Relaxed structures: Fm-3m CsF(100) on Fddd SrN6(001)

4 cells of CsF(100) on 2 of SrN6(001), with [001] along [100]; the film is strained by +2.6% and −2.8% in the plane and +0.4% along its normal. The learned potential PET-MAD placed the film on the substrate, for up to three pairs of terminations. DFT then relaxed up to 6 Å on each side of the interface, with the rest of the substrate held and the rest of the film rigid, and the same atoms of each slab alone.

The interface (28 Cs, 28 F, 84 N and 14 Sr atoms), relaxed in r2SCAN+rVV10:
154
Lattice="6.1049 0 0 0 11.5673 0 0 0 56" pbc="T T F"
N 4.939 5.602 7.248
N 1.886 11.385 7.248
N 4.201 0.139 7.254
N 6.096 5.762 7.253
N 1.149 5.923 7.254
N 3.044 11.546 7.253
Sr 6.099 0.007 8.864
Sr 3.046 5.791 8.864
N 5.502 2.186 10.195
N 4.577 2.9 10.176
N 3.651 3.614 10.19
N 2.45 7.97 10.195
N 1.524 8.684 10.176
N 0.599 9.397 10.19
N 3.05 0.005 10.305
N 2.157 0.76 10.288
N 0.892 5.034 10.299
N 6.103 5.788 10.305
N 5.21 6.544 10.288
N 3.945 10.818 10.299
Sr 1.524 2.894 11.743
Sr 4.577 8.678 11.743
N 0 0 13.185
N 0.889 0.771 13.202
N 3.69 2.12 13.167
N 4.579 2.892 13.184
N 5.467 3.663 13.167
N 2.164 5.012 13.202
N 3.053 5.784 13.185
N 3.941 6.555 13.202
N 0.638 7.904 13.167
N 1.526 8.675 13.184
N 2.415 9.447 13.167
N 5.216 10.796 13.202
Sr 3.053 0 14.636
Sr 0 5.784 14.636
N 0 0 16.087
N 5.216 0.771 16.069
N 2.415 2.12 16.105
N 1.526 2.892 16.088
N 0.638 3.663 16.105
N 3.941 5.012 16.069
N 3.053 5.784 16.087
N 2.164 6.555 16.069
N 5.467 7.904 16.105
N 4.579 8.675 16.088
N 3.69 9.447 16.105
N 0.889 10.796 16.069
Sr 4.579 2.892 17.538
Sr 1.526 8.675 17.538
N 3.053 0 18.99
N 3.941 0.771 19.007
N 0.638 2.12 18.972
N 1.526 2.892 18.989
N 2.415 3.663 18.972
N 5.216 5.012 19.007
N 0 5.784 18.99
N 0.889 6.555 19.007
N 3.69 7.904 18.972
N 4.579 8.675 18.989
N 5.467 9.447 18.972
N 2.164 10.796 19.007
Sr 0 0 20.441
Sr 3.053 5.784 20.441
N 3.053 0 21.892
N 2.164 0.771 21.875
N 5.467 2.12 21.91
N 4.579 2.892 21.893
N 3.69 3.663 21.91
N 0.889 5.012 21.875
N 0 5.784 21.892
N 5.216 6.555 21.875
N 2.415 7.904 21.91
N 1.526 8.675 21.893
N 0.638 9.447 21.91
N 3.941 10.796 21.875
Sr 4.578 8.675 23.331
Sr 1.526 2.892 23.365
N 3.949 6.517 24.724
N 5.209 10.831 24.726
N 6.1 0.02 24.77
N 0.887 0.781 24.829
N 2.165 5.002 24.832
N 3.057 5.762 24.772
N 0.595 7.966 24.846
N 2.457 9.382 24.848
N 3.664 2.159 24.939
N 5.493 3.624 24.943
N 1.526 8.675 24.864
N 4.579 2.892 24.951
Sr 0.003 5.848 26.258
Sr 3.049 11.504 26.253
N 1.911 6.551 27.698
N 1.141 10.816 27.701
N 4.211 6.144 27.838
N 3.062 6.353 27.763
N 6.097 11.023 27.764
N 4.949 11.242 27.837
Cs 6.078 1.439 30.615
F 3.006 1.485 30.563
F 0.04 4.33 30.557
Cs 3.072 4.376 30.615
Cs 0.009 7.256 30.584
Cs 3.038 10.128 30.586
F 3.062 7.248 30.728
F 6.09 10.135 30.728
Cs 3.038 1.457 33.558
F 6.084 1.469 33.555
F 3.068 4.349 33.554
Cs 0.009 4.361 33.556
F 0.002 7.232 33.567
Cs 3.055 7.259 33.602
Cs 6.097 10.125 33.602
F 3.045 10.152 33.568
F 3.05 1.463 36.559
Cs 6.103 1.463 36.559
Cs 3.05 4.354 36.559
F 6.103 4.354 36.559
F 3.05 7.246 36.559
Cs 6.103 7.246 36.559
Cs 3.05 10.138 36.559
F 6.103 10.138 36.559
Cs 3.05 1.463 39.545
F 6.103 1.463 39.545
F 3.05 4.354 39.545
Cs 6.103 4.354 39.545
Cs 3.05 7.246 39.545
F 6.103 7.246 39.545
F 3.05 10.138 39.545
Cs 6.103 10.138 39.545
F 3.05 1.463 42.532
Cs 6.103 1.463 42.532
Cs 3.05 4.354 42.532
F 6.103 4.354 42.532
F 3.05 7.246 42.532
Cs 6.103 7.246 42.532
Cs 3.05 10.138 42.532
F 6.103 10.138 42.532
Cs 3.059 1.47 45.526
Cs 0.007 4.362 45.526
Cs 3.059 7.254 45.526
Cs 0.007 10.146 45.526
F 6.094 1.471 45.595
F 3.041 4.363 45.595
F 6.094 7.255 45.595
F 3.041 10.147 45.595
F 3.045 1.464 48.431
F 6.097 4.356 48.431
F 3.045 7.247 48.431
F 6.097 10.139 48.431
Cs 6.102 1.464 48.546
Cs 3.05 4.356 48.546
Cs 6.102 7.247 48.546
Cs 3.05 10.139 48.546

The strained slab of Fm-3m CsF(100) alone (28 Cs and 28 F atoms), relaxed in r2SCAN+rVV10:
56
Lattice="6.1049 0 0 0 11.5673 0 0 0 32" pbc="T T F"
Cs 0.001 1.477 6.985
Cs 3.067 4.368 6.993
Cs 0.01 7.261 6.993
Cs 3.051 10.152 6.997
F 3.045 1.48 7.103
F 0.006 4.37 7.108
F 3.052 7.26 7.109
F 0.004 10.15 7.119
F 6.086 1.477 9.945
Cs 3.048 1.482 10.022
Cs 0.013 4.366 10.025
F 3.059 4.372 9.95
Cs 3.055 7.258 10.027
F 6.098 7.262 9.953
Cs 6.1 10.15 10.03
F 3.031 10.155 9.956
Cs 0.006 1.466 13.027
F 3.059 1.466 13.027
F 0.006 4.357 13.027
Cs 3.059 4.357 13.027
Cs 0.006 7.249 13.027
F 3.059 7.249 13.027
F 0.006 10.141 13.027
Cs 3.059 10.141 13.027
F 0.006 1.466 16.014
Cs 3.059 1.466 16.014
Cs 0.006 4.357 16.014
F 3.059 4.357 16.014
F 0.006 7.249 16.014
Cs 3.059 7.249 16.014
Cs 0.006 10.141 16.014
F 3.059 10.141 16.014
Cs 0.006 1.466 19
F 3.059 1.466 19
F 0.006 4.357 19
Cs 3.059 4.357 19
Cs 0.006 7.249 19
F 3.059 7.249 19
F 0.006 10.141 19
Cs 3.059 10.141 19
Cs 3.068 1.473 21.994
Cs 0.015 4.365 21.994
Cs 3.068 7.257 21.994
Cs 0.015 10.149 21.994
F 6.102 1.474 22.064
F 3.05 4.366 22.064
F 6.102 7.258 22.064
F 3.05 10.149 22.064
F 3.053 1.466 24.9
F 0.001 4.358 24.9
F 3.053 7.25 24.9
F 0.001 10.142 24.9
Cs 0.006 1.466 25.015
Cs 3.058 4.358 25.015
Cs 0.006 7.25 25.015
Cs 3.058 10.142 25.015

The interface (28 Cs, 28 F, 84 N and 14 Sr atoms), relaxed in r2SCAN+rVV10:
154
Lattice="6.1049 0 0 0 11.5673 0 0 0 56" pbc="T T F"
N 0.957 1.886 7.414
N 1.51 2.918 7.405
N 2.062 3.95 7.379
N 4.009 7.67 7.414
N 4.562 8.702 7.405
N 5.115 9.734 7.379
Sr 6.098 0.013 8.832
Sr 3.046 5.797 8.832
N 2.15 0.743 10.241
N 0.901 5.036 10.24
N 5.202 6.527 10.241
N 3.953 10.819 10.24
N 5.458 2.128 10.282
N 4.575 2.893 10.251
N 3.69 3.658 10.252
N 6.104 5.781 10.26
N 2.406 7.911 10.282
N 1.522 8.677 10.251
N 0.637 9.442 10.252
N 3.051 11.564 10.26
Sr 1.526 2.892 11.726
Sr 4.579 8.676 11.726
N 0 0 13.178
N 0.889 0.771 13.195
N 3.69 2.12 13.16
N 4.579 2.892 13.177
N 5.467 3.663 13.16
N 2.164 5.012 13.195
N 3.053 5.784 13.178
N 3.941 6.555 13.195
N 0.638 7.904 13.16
N 1.526 8.675 13.177
N 2.415 9.447 13.16
N 5.216 10.796 13.195
Sr 3.053 0 14.629
Sr 0 5.784 14.629
N 0 0 16.079
N 5.216 0.771 16.062
N 2.415 2.12 16.098
N 1.526 2.892 16.081
N 0.638 3.663 16.098
N 3.941 5.012 16.062
N 3.053 5.784 16.079
N 2.164 6.555 16.062
N 5.467 7.904 16.098
N 4.579 8.675 16.081
N 3.69 9.447 16.098
N 0.889 10.796 16.062
Sr 4.579 2.892 17.531
Sr 1.526 8.675 17.531
N 3.053 0 18.983
N 3.941 0.771 19
N 0.638 2.12 18.965
N 1.526 2.892 18.982
N 2.415 3.663 18.965
N 5.216 5.012 19
N 0 5.784 18.983
N 0.889 6.555 19
N 3.69 7.904 18.965
N 4.579 8.675 18.982
N 5.467 9.447 18.965
N 2.164 10.796 19
Sr 0 0 20.434
Sr 3.053 5.784 20.434
N 3.053 0 21.885
N 2.164 0.771 21.868
N 5.467 2.12 21.903
N 4.579 2.892 21.886
N 3.69 3.663 21.903
N 0.889 5.012 21.868
N 0 5.784 21.885
N 5.216 6.555 21.868
N 2.415 7.904 21.903
N 1.526 8.675 21.886
N 0.638 9.447 21.903
N 3.941 10.796 21.868
Sr 1.519 2.963 23.358
Sr 4.587 8.603 23.359
N 0.868 0.785 24.728
N 3.698 2.187 24.726
N 2.059 5.161 24.732
N 3.054 5.783 24.727
N 4.049 6.404 24.735
N 2.408 9.377 24.724
N 5.239 10.78 24.729
N 0.001 11.566 24.717
N 4.602 2.916 24.902
N 1.504 8.648 24.9
N 5.514 3.631 25.056
N 0.593 7.932 25.055
Sr 3.053 11.564 25.949
Sr 0.004 5.78 26.591
N 2.091 2.844 27.532
N 1.798 3.972 27.465
N 4.325 7.589 27.471
N 4.024 8.716 27.534
N 2.371 1.705 27.634
N 3.734 9.852 27.631
F 0.005 5.775 28.929
Cs 3.063 5.775 29.959
Cs 0.07 2.823 30.171
Cs 6.057 8.725 30.171
Cs 3.062 11.559 30.327
F 0.009 11.557 30.421
F 3.197 2.97 30.467
F 2.931 8.58 30.467
F 0.048 2.927 33.185
F 3.065 5.771 33.163
F 6.082 8.615 33.185
Cs 3.09 2.881 33.273
Cs 0.012 5.771 33.276
Cs 3.04 8.662 33.273
Cs 0.012 11.555 33.28
F 3.065 11.555 33.311
Cs 0.012 2.879 36.238
F 3.065 2.879 36.238
F 0.012 5.771 36.238
Cs 3.065 5.771 36.238
Cs 0.012 8.663 36.238
F 3.065 8.663 36.238
F 0.012 11.555 36.238
Cs 3.065 11.555 36.238
F 0.012 2.879 39.224
Cs 3.065 2.879 39.224
Cs 0.012 5.771 39.224
F 3.065 5.771 39.224
F 0.012 8.663 39.224
Cs 3.065 8.663 39.224
Cs 0.012 11.555 39.224
F 3.065 11.555 39.224
Cs 0.012 2.879 42.211
F 3.065 2.879 42.211
F 0.012 5.771 42.211
Cs 3.065 5.771 42.211
Cs 0.012 8.663 42.211
F 3.065 8.663 42.211
F 0.012 11.555 42.211
Cs 3.065 11.555 42.211
Cs 3.074 2.887 45.205
Cs 0.021 5.779 45.205
Cs 3.074 8.671 45.205
Cs 0.021 11.562 45.205
F 0.003 2.888 45.274
F 3.056 5.78 45.274
F 0.003 8.671 45.274
F 3.056 11.563 45.274
F 3.059 2.88 48.11
F 0.007 5.772 48.11
F 3.059 8.664 48.11
F 0.007 11.556 48.11
Cs 0.012 2.88 48.225
Cs 3.064 5.772 48.225
Cs 0.012 8.664 48.225
Cs 3.064 11.556 48.225
